Computed properties of Zr3Bi2 (R-3m)

This crystal was derived from Ti3Bi2 (R-3m; itself a constructed crystal) by replacing Ti by Zr.

The geometry is from r2SCAN (our DFT code, 500 eV cutoff) under symmetry constraints. Values from the hybrid HSE06 (our DFT code), PBEsol (our DFT code) and the machine-learned potential PET-OMat-S follow a separate relaxation.

Computing times, on virtual CPUs of a shared AMD EPYC server
Method | k-points | One run
r2SCAN (our DFT code) | 6×6×6 | 49 s on 1 CPU
PBEsol (our DFT code) | 6×6×6 | 37 s on 1 CPU
r2SCAN+rVV10 (our DFT code) | 6×6×6 | 40 s on 1 CPU
OFR2 (VASP) | 6×6×6 | not given
HSE06 (our DFT code) | 6×6×6 | 46 s on 8 CPUs
PET-OMat-S | n/a | under 1 s on 1 CPU
One run is the wall time to compute the 10-atom cell from scratch, at fixed geometry with those k-points, plus any analysis of its bands, orbitals and charges, which differs between methods.

HSE06 tends to make a metal's bands too wide and its moments too large, so a GGA is often nearer to measurement. The density of states is a broadened average over interpolated bands, and can be 20% or more from the value at the Fermi level itself.

The crystal is trigonal (R-3m). Its primitive cell in POSCAR format:
Zr3Bi2
1.0
3.1708 5.4919 0
-3.1708 5.4919 0
0 -3.6613 7.4676
Zr Bi
6 4
Direct
0.3875 0.8973 0.6722
0.6125 0.1027 0.3278
0.3875 0.3875 0.6722
0.6125 0.6125 0.3278
0.8973 0.3875 0.6722
0.1027 0.6125 0.3278
0.1041 0.1041 0.3122
0.8959 0.8959 0.6878
0.3334 0.3334 0.0001
0.6666 0.6666 0.9999

At 0 K, r2SCAN finds no imaginary vibration at the zone centre.

Property | Method and value
Formation energy (eV/atom) | r2SCAN gives −0.336, HSE06 gives −0.342, PBEsol gives −0.319, PET-OMat-S gives −0.259
Volume per atom (Å³) | r2SCAN gives 26.01, HSE06 gives 25.62, PBEsol gives 24.92, PET-OMat-S gives 26.26
Bulk modulus (GPa) | PBEsol gives 80, PET-OMat-S gives 75
Density of states at E_F (states/eV per atom) | r2SCAN gives 0.78, HSE06 gives 0.61, PBEsol gives 0.70
Shear modulus (GPa) | PBEsol gives 16, PET-OMat-S gives 30
Debye temperature from elasticity (K) | PBEsol gives 150, PET-OMat-S gives 208
Highest phonon at Γ (cm⁻¹) | r2SCAN gives 200, PBEsol gives 208, PET-OMat-S gives 204

It has no band gap in r2SCAN, and the states at the Fermi level are mainly Zr d. It has none in HSE06 either.